Relaxed structures from a DFT study of Fe on Si's site in SiC (F-43m)

They can include metastable forms and reference structures, such as a clean host or a free molecule. Learned potentials proposed many of the starting structures, and made any amorphous part.

A periodic cell (C128FeSi127, charge +1, net moment 3 μB), relaxed in r2SCAN:
256
Lattice="-8.7133 8.7133 8.7133 8.7133 -8.7133 8.7133 8.7133 8.7133 -8.7133" pbc="T T T"
Si 8.734 6.541 -6.541
C 7.622 5.458 -5.458
C 7.618 9.799 -5.451
Si 4.359 4.36 -4.36
Si 8.718 4.362 -4.362
Si 6.533 6.541 -4.359
Si 6.529 10.894 -4.354
C 3.272 3.268 -3.268
C 7.626 3.274 -3.275
C 11.978 3.268 -3.269
C 5.448 5.449 -3.271
C 9.803 5.449 -3.271
C 3.264 7.624 -3.266
C 7.624 7.626 -3.272
C 5.443 9.803 -3.268
C 3.266 11.984 -3.265
Si 4.375 2.186 -2.186
Si 8.714 2.182 -2.182
Si 13.06 2.178 -2.178
Si 2.184 4.359 -2.181
Si 6.54 4.363 -2.182
Si 10.89 4.358 -2.179
Si 4.358 6.537 -2.18
Si 8.714 6.538 -2.18
Si 2.176 8.714 -2.176
Si 6.534 8.714 -2.179
Si 4.355 10.893 -2.176
Si 2.18 13.072 -2.172
C 3.293 1.094 -1.094
C 7.627 1.091 -1.092
C 11.972 1.09 -1.09
C 16.275 1.094 -1.095
C 1.095 3.263 -1.086
C 5.455 3.272 -1.092
C 9.8 3.271 -1.091
C 14.148 3.27 -1.088
C 3.27 5.446 -1.09
C 7.626 5.45 -1.091
C 1.089 7.623 -1.088
C 5.446 7.625 -1.09
C 3.267 9.804 -1.089
C 1.089 11.985 -1.087
Fe 0 0 0
Si 4.377 0 0
Si 8.713 0 0
Si 13.05 0 0
Si 2.211 2.186 -0.021
Si 6.542 2.182 -0.001
Si 10.885 2.182 0.001
Si 15.215 2.186 0.021
Si 0 4.356 0
Si 4.366 4.362 -0.005
Si 8.713 4.361 0
Si 13.06 4.362 0.005
Si 2.179 6.535 -0.001
Si 6.537 6.538 -0.001
Si 0 8.713 0
Si 4.357 8.713 0
Si 2.179 10.892 0.001
Si 0 13.071 0
C 3.293 -1.094 1.094
C 7.627 -1.091 1.091
C 11.972 -1.09 1.09
C 16.275 -1.094 1.094
C 1.152 1.094 1.094
C 5.454 1.09 1.09
C 9.8 1.091 1.091
C 14.133 1.094 1.093
C 3.279 3.27 1.088
C 7.626 3.271 1.09
C 11.972 3.272 1.091
C 1.089 5.442 1.087
C 5.449 5.448 1.089
C 9.801 5.45 1.091
C -1.089 7.623 1.088
C 3.267 7.623 1.088
C 7.624 7.626 1.09
C 1.089 9.804 1.088
C 5.446 9.802 1.09
C 3.27 11.981 1.09
C 1.095 14.164 1.085
Si 4.375 -2.186 2.186
Si 8.714 -2.182 2.182
Si 13.06 -2.178 2.178
Si 2.212 -0.021 2.186
Si 6.542 -0.001 2.181
Si 10.885 0.001 2.181
Si 15.215 0.021 2.186
Si -0.021 2.172 2.172
Si 4.366 2.178 2.178
Si 8.712 2.182 2.182
Si 13.051 2.186 2.186
Si 2.18 4.355 2.172
Si 6.537 4.358 2.178
Si 10.886 4.363 2.182
Si -0.001 6.534 2.175
Si 4.355 6.534 2.176
Si 8.713 6.538 2.179
Si -2.177 8.714 2.175
Si 2.176 8.712 2.175
Si 6.534 8.712 2.178
Si 0.001 10.893 2.175
Si 4.358 10.889 2.179
Si 2.185 13.067 2.18
C 3.272 -3.268 3.268
C 7.626 -3.274 3.274
C 11.978 -3.268 3.268
C 1.095 -1.085 3.263
C 5.455 -1.092 3.272
C 9.8 -1.09 3.271
C 14.148 -1.088 3.27
C 3.279 1.088 3.27
C 7.626 1.091 3.271
C 11.972 1.092 3.272
C 1.091 3.255 3.255
C 5.449 3.268 3.268
C 9.8 3.274 3.274
C 14.155 3.268 3.268
C -1.09 5.443 3.264
C 3.266 5.442 3.264
C 7.624 5.449 3.27
C -3.265 7.624 3.265
C 1.087 7.623 3.263
C 5.443 7.624 3.267
C -1.087 9.804 3.263
C 3.264 9.803 3.265
C 7.624 9.8 3.271
C -3.266 11.984 3.264
C 1.09 11.984 3.264
Si 4.359 -4.359 4.359
Si 8.718 -4.362 4.361
Si 2.185 -2.18 4.359
Si 6.54 -2.182 4.362
Si 10.89 -2.178 4.358
Si 0 0 4.356
Si 4.366 -0.005 4.362
Si 8.713 0 4.36
Si 13.06 0.005 4.362
Si 2.18 2.172 4.355
Si 6.537 2.179 4.358
Si 10.886 2.182 4.362
Si -4.359 4.36 4.359
Si -0.005 4.352 4.351
Si 4.354 4.354 4.354
Si 8.708 4.362 4.361
Si -2.177 6.535 4.355
Si 2.173 6.532 4.351
Si 6.529 6.533 4.354
Si -4.347 8.718 4.351
Si 0 8.713 4.353
Si 4.347 8.708 4.351
Si -2.173 10.895 4.351
Si 2.176 10.892 4.355
Si 6.533 10.886 4.358
C 5.448 -3.271 5.449
C 9.803 -3.271 5.449
C 3.27 -1.09 5.446
C 7.626 -1.091 5.45
C 1.089 1.087 5.441
C 5.449 1.089 5.448
C 9.801 1.091 5.45
C -1.09 3.264 5.442
C 3.266 3.265 5.442
C 7.624 3.271 5.449
C -3.265 5.445 5.445
C 1.087 5.439 5.439
C 5.441 5.446 5.445
C -5.435 7.625 5.443
C -1.087 7.623 5.442
C 3.259 7.622 5.441
C -3.259 9.805 5.441
C 1.087 9.804 5.442
C 5.435 9.802 5.443
C 7.622 -5.458 5.458
C 9.805 5.458 5.458
C 7.618 7.628 5.45
Si 8.734 -6.541 6.541
Si 6.533 -4.358 6.541
Si 4.358 -2.179 6.537
Si 8.714 -2.179 6.538
Si 2.179 -0.001 6.534
Si 6.537 -0.001 6.538
Si -0.001 2.176 6.534
Si 4.355 2.176 6.534
Si 8.713 2.179 6.538
Si -2.177 4.355 6.535
Si 2.173 4.351 6.531
Si 6.529 4.354 6.533
Si -4.347 6.536 6.535
Si -0.001 6.532 6.531
Si 4.338 6.527 6.527
Si 8.692 6.541 6.541
Si -6.502 8.735 6.527
Si -2.172 8.714 6.532
Si 2.172 8.713 6.532
Si 6.502 8.692 6.527
C 3.264 -3.265 7.624
C 7.624 -3.272 7.626
C 1.089 -1.088 7.623
C 5.446 -1.09 7.625
C -1.089 1.088 7.623
C 3.267 1.088 7.623
C 7.624 1.091 7.625
C -3.265 3.266 7.624
C 1.087 3.264 7.622
C 5.443 3.268 7.623
C -5.435 5.443 7.625
C -1.087 5.443 7.623
C 3.259 5.441 7.622
C 7.618 5.45 7.628
C -7.562 7.619 7.619
C -3.259 7.623 7.623
C 1.087 7.622 7.622
C 5.42 7.62 7.619
Si 2.176 -2.176 8.714
Si 6.534 -2.179 8.714
Si 0 0 8.713
Si 4.357 0 8.713
Si -2.176 2.176 8.714
Si 2.176 2.176 8.712
Si 6.534 2.179 8.712
Si -4.347 4.351 8.718
Si 0 4.353 8.713
Si 4.347 4.351 8.708
Si -6.502 6.527 8.734
Si -2.172 6.532 8.714
Si 2.172 6.532 8.712
Si 6.502 6.527 8.692
C 7.618 -5.45 9.799
C 5.443 -3.268 9.803
C 3.267 -1.088 9.803
C 1.089 1.088 9.804
C 5.446 1.09 9.801
C -1.087 3.264 9.804
C 3.264 3.266 9.803
C 7.624 3.272 9.8
C -3.259 5.441 9.805
C 1.087 5.443 9.804
C 5.435 5.443 9.801
Si 6.529 -4.354 10.894
Si 4.355 -2.176 10.893
Si 2.179 0.001 10.892
Si 0.001 2.176 10.892
Si 4.358 2.18 10.889
Si -2.173 4.351 10.895
Si 2.177 4.355 10.892
Si 6.533 4.358 10.885
C 3.266 -3.264 11.984
C 1.089 -1.087 11.985
C 3.27 1.09 11.981
C -3.266 3.265 11.984
C 1.09 3.264 11.984
Si 2.18 -2.172 13.072
Si 0 0 13.07
Si 2.184 2.181 13.067
C 1.095 1.086 14.164

A periodic cell (C128FeSi127, charge +1, net moment 3 μB), relaxed in HSE06:
256
Lattice="-8.6976 8.6976 8.6976 8.6976 -8.6976 8.6976 8.6976 8.6976 -8.6976" pbc="T T T"
Si 8.719 6.529 -6.528
C 7.607 5.449 -5.449
C 7.603 9.781 -5.441
Si 4.351 4.352 -4.351
Si 8.701 4.354 -4.354
Si 6.52 6.53 -4.35
Si 6.516 10.874 -4.346
C 3.266 3.262 -3.262
C 7.612 3.269 -3.269
C 11.955 3.263 -3.262
C 5.437 5.439 -3.265
C 9.784 5.44 -3.265
C 3.257 7.61 -3.259
C 7.61 7.613 -3.266
C 5.432 9.785 -3.262
C 3.259 11.963 -3.258
Si 4.369 2.183 -2.182
Si 8.698 2.178 -2.178
Si 13.034 2.174 -2.174
Si 2.18 4.351 -2.176
Si 6.528 4.355 -2.178
Si 10.869 4.351 -2.175
Si 4.349 6.526 -2.175
Si 8.698 6.526 -2.175
Si 2.172 8.699 -2.171
Si 6.522 8.699 -2.174
Si 4.347 10.873 -2.172
Si 2.176 13.048 -2.168
C 3.289 1.092 -1.092
C 7.613 1.089 -1.089
C 11.949 1.088 -1.088
C 16.236 1.096 -1.096
C 1.093 3.257 -1.083
C 5.445 3.267 -1.089
C 9.782 3.265 -1.088
C 14.12 3.265 -1.086
C 3.264 5.436 -1.087
C 7.612 5.441 -1.089
C 11.955 5.439 -1.087
C 1.086 7.609 -1.085
C 5.436 7.611 -1.088
C 3.261 9.786 -1.086
C 7.61 9.783 -1.088
C 1.086 11.964 -1.085
Fe -0.001 0 0
Si 4.37 0 0
Si 8.697 0 0
Si 13.024 0 0
Si 2.212 2.185 -0.021
Si 6.53 2.178 -0.001
Si 10.864 2.178 0.001
Si 15.182 2.185 0.022
Si -0.001 4.348 0
Si 4.359 4.355 -0.004
Si 8.697 4.353 0
Si 13.035 4.355 0.005
Si 2.175 6.523 -0.001
Si 6.525 6.526 -0.001
Si -0.001 8.698 0
Si 4.348 8.698 0
Si 2.175 10.872 0.001
Si -0.001 13.047 0
C 3.29 -1.092 1.093
C 7.613 -1.089 1.09
C 11.949 -1.088 1.089
C 16.236 -1.096 1.096
C 1.158 1.096 1.096
C 5.445 1.088 1.089
C 9.781 1.089 1.09
C 14.104 1.092 1.093
C 3.274 3.265 1.086
C 7.612 3.265 1.089
C 11.949 3.267 1.09
C 1.086 5.432 1.085
C 5.439 5.439 1.088
C 9.782 5.441 1.089
C 3.261 7.609 1.086
C 7.61 7.612 1.089
C 1.086 9.786 1.086
C 5.436 9.784 1.088
C 3.264 11.959 1.088
C 1.093 14.139 1.084
Si 4.369 -2.183 2.183
Si 8.698 -2.178 2.178
Si 13.034 -2.175 2.175
Si 2.212 -0.022 2.185
Si 6.53 -0.001 2.178
Si 10.864 0.001 2.178
Si 15.182 0.022 2.185
Si -0.023 2.169 2.169
Si 4.359 2.174 2.175
Si 8.696 2.178 2.178
Si 13.025 2.183 2.183
Si 2.176 4.347 2.168
Si 6.525 4.351 2.175
Si 10.866 4.355 2.178
Si -0.001 6.522 2.172
Si 4.347 6.522 2.172
Si 8.696 6.526 2.176
Si -2.173 8.699 2.172
Si 2.172 8.697 2.172
Si 6.522 8.697 2.175
Si 0 10.873 2.172
Si 4.349 10.87 2.176
Si 2.18 13.044 2.177
C 1.089 3.248 3.249
C 3.266 -3.262 3.262
C 7.612 -3.269 3.269
C 11.955 -3.263 3.263
C 1.093 -1.083 3.257
C 5.445 -1.09 3.267
C 9.782 -1.089 3.266
C 14.12 -1.086 3.266
C 3.274 1.086 3.266
C 7.612 1.089 3.266
C 11.949 1.09 3.267
C 5.439 3.263 3.263
C 9.782 3.269 3.269
C 14.128 3.262 3.262
C -1.088 5.433 3.258
C 3.259 5.432 3.259
C 7.609 5.44 3.265
C -3.259 7.61 3.259
C 1.084 7.609 3.257
C 5.432 7.61 3.262
C -1.086 9.787 3.257
C 3.257 9.785 3.259
C 7.61 9.782 3.266
C -3.26 11.963 3.259
C 1.087 11.963 3.258
C 5.437 11.956 3.266
Si -0.001 0 4.348
Si 2.176 2.168 4.347
Si -0.005 4.343 4.344
Si 4.346 4.346 4.346
Si -2.173 6.523 4.347
Si 2.168 6.52 4.343
Si 6.516 6.521 4.346
Si -4.339 8.702 4.343
Si -0.001 8.698 4.345
Si 4.337 8.693 4.343
Si -2.169 10.876 4.343
Si 2.171 10.872 4.347
Si 4.351 -4.352 4.352
Si 8.701 -4.354 4.355
Si 2.18 -2.177 4.352
Si 6.528 -2.178 4.355
Si 10.869 -2.175 4.351
Si 4.359 -0.004 4.355
Si 8.697 0 4.353
Si 13.035 0.004 4.355
Si 6.525 2.175 4.351
Si 10.866 2.178 4.355
Si -4.352 4.352 4.352
Si 8.693 4.354 4.355
Si 6.52 10.866 4.351
C 7.607 -5.449 5.45
C 5.437 -3.265 5.439
C 9.784 -3.265 5.44
C 3.264 -1.088 5.436
C 7.612 -1.089 5.441
C 1.086 1.085 5.432
C 5.439 1.087 5.439
C 9.782 1.089 5.441
C -1.088 3.258 5.433
C 3.259 3.258 5.433
C 7.609 3.265 5.44
C -3.259 5.435 5.435
C 1.084 5.429 5.429
C 5.43 5.436 5.436
C 9.787 5.449 5.45
C -5.423 7.612 5.433
C -1.085 7.609 5.433
C 3.251 7.608 5.431
C 7.603 7.614 5.441
C -3.253 9.787 5.431
C 1.084 9.786 5.433
C 5.422 9.784 5.433
Si 8.719 -6.529 6.529
Si 6.52 -4.35 6.53
Si 4.349 -2.175 6.526
Si 8.698 -2.176 6.527
Si 2.175 -0.001 6.523
Si 6.525 -0.001 6.527
Si -0.001 2.171 6.522
Si 4.347 2.172 6.523
Si 8.696 2.176 6.527
Si -2.173 4.347 6.523
Si 2.168 4.343 6.52
Si 6.516 4.346 6.521
Si -4.338 6.523 6.523
Si -0.002 6.519 6.52
Si 4.328 6.515 6.515
Si 8.675 6.529 6.529
Si -6.486 8.719 6.513
Si -2.168 8.698 6.52
Si 2.166 8.697 6.52
Si 6.485 8.676 6.513
C 7.61 -3.266 7.613
C 1.086 -1.085 7.609
C 5.436 -1.088 7.612
C 3.261 1.086 7.61
C 7.61 1.089 7.612
C -3.259 3.259 7.61
C 1.084 3.257 7.609
C 5.432 3.262 7.61
C -5.423 5.432 7.612
C -1.085 5.432 7.609
C 3.251 5.431 7.608
C 7.603 5.441 7.615
C -7.54 7.602 7.602
C -3.253 7.609 7.609
C 1.084 7.608 7.608
C 5.407 7.605 7.605
Si 2.172 -2.171 8.699
Si 6.522 -2.175 8.699
Si -0.001 0 8.698
Si 4.348 0 8.698
Si -2.173 2.171 8.699
Si 2.172 2.171 8.697
Si 6.522 2.175 8.697
Si -4.339 4.343 8.702
Si -0.001 4.345 8.698
Si 4.337 4.343 8.693
Si -6.486 6.513 8.72
Si -2.168 6.52 8.699
Si 2.166 6.52 8.697
Si 6.485 6.512 8.676
C 7.603 -5.441 9.781
C 5.432 -3.262 9.786
C 3.261 -1.086 9.786
C 7.61 -1.089 9.783
C 1.086 1.085 9.786
C 5.436 1.088 9.784
C -1.086 3.257 9.787
C 3.257 3.259 9.785
C 7.61 3.266 9.783
C -3.253 5.431 9.788
C 1.084 5.432 9.786
C 5.422 5.432 9.784
Si 6.516 -4.346 10.875
Si 4.347 -2.172 10.873
Si 2.175 0.001 10.873
Si 0 2.171 10.873
Si 4.349 2.175 10.87
Si -2.169 4.343 10.876
Si 2.171 4.347 10.873
Si 6.52 4.35 10.866
C 3.259 -3.258 11.963
C 1.086 -1.085 11.964
C 3.264 1.088 11.96
C 1.087 3.258 11.963
Si 2.176 -2.168 13.048
Si -0.001 0 13.048
Si 2.18 2.177 13.044
C 1.093 1.083 14.139

A periodic cell (C128FeSi127, charge +1, net moment 1 μB), relaxed in HSE06:
256
Lattice="-8.6976 8.6976 8.6976 8.6976 -8.6976 8.6976 8.6976 8.6976 -8.6976" pbc="T T T"
Si 8.721 6.519 -6.518
C 7.609 5.444 -5.444
C 5.432 11.961 -5.434
Si 4.351 4.352 -4.352
Si 8.701 4.35 -4.349
Si 6.523 6.527 -4.348
C 3.263 3.263 -3.263
C 7.61 3.265 -3.265
C 11.959 3.26 -3.26
C 5.437 5.439 -3.264
C 9.784 5.435 -3.26
C 3.261 7.611 -3.262
C 7.61 7.611 -3.262
C 5.433 9.786 -3.26
C 3.258 11.962 -3.259
Si 4.359 2.181 -2.18
Si 8.697 2.176 -2.175
Si 13.042 2.172 -2.172
Si 10.871 4.347 -2.172
Si 2.179 4.357 -2.18
Si 6.525 4.352 -2.176
Si 4.35 6.526 -2.175
Si 8.697 6.524 -2.173
Si 2.173 8.698 -2.174
Si 6.521 8.699 -2.172
Si 4.346 10.873 -2.172
Si 2.172 13.046 -2.17
C 3.271 1.091 -1.091
C 7.61 1.088 -1.088
C 11.956 1.087 -1.086
C 16.293 1.083 -1.083
C 1.089 3.266 -1.089
C 5.439 3.264 -1.089
C 9.783 3.262 -1.087
C 14.133 3.258 -1.085
C 3.262 5.437 -1.088
C 7.61 5.437 -1.087
C 1.086 7.61 -1.087
C 5.435 7.611 -1.087
C 3.26 9.785 -1.086
C 1.086 11.96 -1.086
Fe -0.001 0 0.001
Si 4.356 0 0
Si 8.696 0 0
Si 13.037 0 0
Si 2.187 2.186 -0.026
Si 6.525 2.175 -0.001
Si 10.868 2.175 0.001
Si 15.206 2.186 0.027
Si 8.696 4.35 0
Si -0.001 4.354 0
Si 4.351 4.351 -0.004
Si 13.042 4.351 0.005
Si 2.174 6.525 -0.001
Si 6.522 6.524 0
Si -0.001 8.698 0
Si 4.348 8.698 0
Si 2.174 10.87 0.001
Si -0.001 13.041 0
C 3.271 -1.091 1.092
C 7.61 -1.088 1.089
C 11.956 -1.087 1.087
C 16.293 -1.084 1.084
C 1.1 1.083 1.084
C 5.437 1.087 1.087
C 9.783 1.088 1.089
C 14.122 1.091 1.092
C -1.091 3.266 1.09
C 3.26 3.258 1.086
C 7.61 3.262 1.088
C 11.954 3.264 1.089
C 1.086 5.435 1.087
C 5.434 5.435 1.087
C 9.783 5.437 1.088
C -1.089 7.61 1.088
C 3.26 7.61 1.087
C 7.609 7.61 1.088
C 1.086 9.785 1.088
C 5.435 9.784 1.088
C -1.088 11.96 1.087
C 3.262 11.958 1.089
C 1.089 14.129 1.09
Si 4.359 -2.181 2.181
Si 8.697 -2.176 2.176
Si 13.042 -2.172 2.173
Si 2.188 -0.026 2.186
Si 6.525 -0.001 2.176
Si 10.868 0.001 2.176
Si 15.205 0.026 2.186
Si -0.025 2.179 2.179
Si 4.351 2.172 2.173
Si 8.696 2.176 2.176
Si 13.034 2.181 2.181
Si 2.172 4.349 2.171
Si 6.522 4.347 2.173
Si -2.181 4.357 2.18
Si 10.868 4.352 2.177
Si -0.002 6.525 2.175
Si 4.346 6.522 2.172
Si 8.696 6.524 2.173
Si -2.175 8.698 2.174
Si 2.173 8.697 2.174
Si 6.521 8.697 2.173
Si 0 10.871 2.175
Si 4.35 10.87 2.176
Si 2.179 13.039 2.18
C 3.263 -3.263 3.264
C 7.61 -3.265 3.266
C 11.959 -3.26 3.26
C 1.089 -1.09 3.267
C 5.439 -1.089 3.264
C 9.783 -1.087 3.262
C 14.133 -1.086 3.259
C -1.091 1.09 3.267
C 3.26 1.086 3.259
C 7.61 1.087 3.262
C 11.954 1.089 3.264
C 1.086 3.253 3.254
C 5.434 3.26 3.26
C 9.783 3.265 3.266
C -1.089 5.437 3.263
C 3.258 5.433 3.26
C 7.609 5.435 3.261
C -3.263 7.611 3.263
C 1.085 7.61 3.261
C 5.433 7.609 3.261
C -1.088 9.785 3.261
C 3.261 9.785 3.263
C 7.61 9.784 3.263
C -3.261 11.962 3.26
C 1.087 11.958 3.263
Si 10.871 -2.173 4.348
Si 2.172 2.171 4.349
Si 6.522 2.173 4.348
Si -0.005 4.348 4.348
Si 4.345 4.346 4.346
Si 2.17 6.521 4.346
Si 6.516 6.518 4.341
Si -4.346 8.702 4.347
Si -0.001 8.698 4.348
Si 4.344 8.693 4.347
Si -2.172 10.874 4.346
Si 6.523 10.868 4.349
Si 4.351 -4.352 4.352
Si 8.701 -4.35 4.35
Si 2.179 -2.18 4.357
Si 6.525 -2.176 4.353
Si -0.001 0 4.355
Si 4.351 -0.005 4.351
Si 8.697 0 4.35
Si 13.042 0.005 4.351
Si -2.181 2.18 4.357
Si 10.868 2.176 4.353
Si 8.692 4.35 4.35
Si -4.353 4.352 4.352
Si -2.176 6.525 4.351
Si 2.174 10.87 4.351
C 7.609 -5.444 5.445
C 5.437 -3.265 5.439
C 9.784 -3.261 5.436
C 3.262 -1.088 5.438
C 7.61 -1.088 5.438
C 1.086 1.086 5.436
C 5.434 1.087 5.435
C 9.783 1.088 5.438
C -1.089 3.262 5.437
C 3.258 3.259 5.433
C 7.609 3.261 5.436
C -3.264 5.438 5.438
C 1.085 5.432 5.433
C 5.432 5.434 5.435
C 9.784 5.444 5.445
C -5.438 7.612 5.44
C -1.088 7.611 5.436
C 3.257 7.609 5.434
C 7.607 7.608 5.432
C -3.259 9.787 5.434
C 1.086 9.785 5.436
C 5.435 9.783 5.44
Si 8.721 -6.519 6.519
Si 6.523 -4.349 6.527
Si 4.35 -2.176 6.526
Si 8.697 -2.173 6.524
Si 2.174 -0.001 6.525
Si 6.522 -0.001 6.524
Si -0.002 2.174 6.525
Si 4.346 2.172 6.522
Si 8.696 2.173 6.524
Si 2.17 4.345 6.522
Si 6.517 4.341 6.518
Si -2.176 4.35 6.526
Si -4.347 6.525 6.526
Si -0.002 6.522 6.522
Si 4.336 6.517 6.517
Si 8.672 6.519 6.519
Si -6.51 8.724 6.512
Si -2.172 8.699 6.523
Si 2.17 8.697 6.523
Si 6.508 8.672 6.512
C 3.261 -3.263 7.611
C 7.61 -3.262 7.612
C 1.086 -1.087 7.611
C 5.435 -1.087 7.611
C -1.089 1.087 7.611
C 3.26 1.087 7.611
C 7.609 1.087 7.611
C -3.263 3.263 7.611
C 1.085 3.26 7.61
C 5.433 3.26 7.61
C -5.438 5.439 7.612
C -1.088 5.436 7.611
C 3.257 5.434 7.609
C 7.607 5.431 7.608
C -7.598 7.614 7.615
C -3.261 7.611 7.611
C 1.085 7.609 7.61
C 5.424 7.606 7.607
Si 2.173 -2.174 8.699
Si 6.521 -2.173 8.699
Si -0.001 0 8.698
Si 4.348 0 8.698
Si -2.175 2.174 8.699
Si 2.173 2.174 8.697
Si 6.521 2.173 8.697
Si -4.346 4.347 8.703
Si -0.001 4.348 8.698
Si 4.344 4.347 8.693
Si -6.51 6.512 8.724
Si -2.172 6.522 8.699
Si 2.17 6.522 8.697
Si 6.508 6.512 8.672
C 5.433 -3.26 9.786
C 3.26 -1.087 9.785
C 1.086 1.087 9.786
C 5.435 1.087 9.785
C -1.088 3.26 9.786
C 3.261 3.263 9.785
C -3.259 5.434 9.787
C 1.086 5.436 9.785
C 5.436 5.439 9.784
Si 4.346 -2.172 10.874
Si 2.174 0.001 10.871
Si 0 2.174 10.871
Si 4.35 2.176 10.87
Si -2.172 4.345 10.874
Si 6.523 4.349 10.869
Si 2.174 4.35 10.871
C 3.258 -3.259 11.963
C 1.086 -1.086 11.96
C 3.262 1.088 11.958
C -3.261 3.259 11.963
C 1.087 3.262 11.959
Si 2.172 -2.171 13.047
Si -0.001 0 13.041
Si 2.179 2.18 13.039
C 1.089 1.09 14.129
